Relaxed point defects in Co7Ge (Pmm2)

Each is one defect in a periodic cell, named by the atoms that it adds and removes. Nearby atoms may have rearranged, and its site needn't be the most stable one. Unless it was free, the lattice is the bulk crystal's, which may come from another functional.

One interstitial Ne atom (Co56Ge8Ne, net moment 98.3 μB), relaxed in r2SCAN with the lattice free:
65
Lattice="-8.259 -5.0418 -0.0036 -8.2363 5.0046 0.0245 0.0224 4.9985 -8.7663" pbc="T T T"
Co 0.005 4.998 -8.753
Co -4.119 2.548 -8.743
Co -12.343 4.918 -8.666
Co -8.217 4.973 -8.72
Co -4.098 5.015 -8.739
Co -10.284 1.19 -8.021
Co -6.165 1.171 -8.038
Co -14.427 3.715 -8.015
Co -10.256 3.735 -8.024
Co -6.187 3.745 -8.025
Co -2.033 3.764 -8.028
Co -10.293 6.204 -8.012
Co -6.18 6.204 -8.031
Co -12.308 3.733 -6.712
Co -8.196 1.182 -6.624
Co -8.243 3.703 -6.604
Co -4.104 3.747 -6.649
Co -12.323 6.225 -6.582
Co -8.287 6.203 -6.595
Co -4.114 6.213 -6.61
Co -8.226 8.757 -6.59
Ge -14.51 2.385 -5.87
Co -6.247 4.964 -5.865
Co -10.302 -0.057 -5.845
Co -6.079 -0.105 -5.843
Ge -10.287 2.444 -5.802
Ge -6.125 2.441 -5.844
Ge -2.059 2.468 -5.842
Co -10.291 4.951 -5.811
Co -12.595 2.939 -4.636
Co -8.049 -0.1 -4.492
Co -8.127 2.517 -4.451
Co -4.335 4.707 -4.547
Co -4.096 2.454 -4.403
Co -8.249 4.997 -4.36
Co -8.249 7.495 -4.382
Co -4.052 0.121 -4.343
Co -10.324 -1.266 -3.689
Ne -11.757 1.348 -3.655
Co -6.237 -1.258 -3.579
Co -9.702 1.083 -3.593
Co -14.515 1.182 -3.617
Co -6.145 1.209 -3.619
Co -2.034 1.232 -3.634
Co -6.22 3.744 -3.59
Co -10.294 3.755 -3.618
Co -12.364 -1.257 -2.214
Co -8.303 -1.202 -2.228
Co -4.122 -1.192 -2.202
Co -0.021 1.243 -2.201
Co -4.097 1.256 -2.167
Co -8.263 3.765 -2.198
Co -8.09 1.261 -2.07
Co -12.559 1.192 -1.742
Ge -10.314 -2.515 -1.452
Ge -6.266 -2.483 -1.442
Co -14.517 -0.072 -1.424
Co -10.325 0.001 -1.416
Co -6.16 -0.023 -1.422
Co -2.069 -0.01 -1.441
Ge -10.317 2.479 -1.432
Ge -6.133 2.517 -1.404
Co -8.262 -2.544 -0.036
Co -8.254 2.51 -0.003
Co -4.105 2.473 -0.026
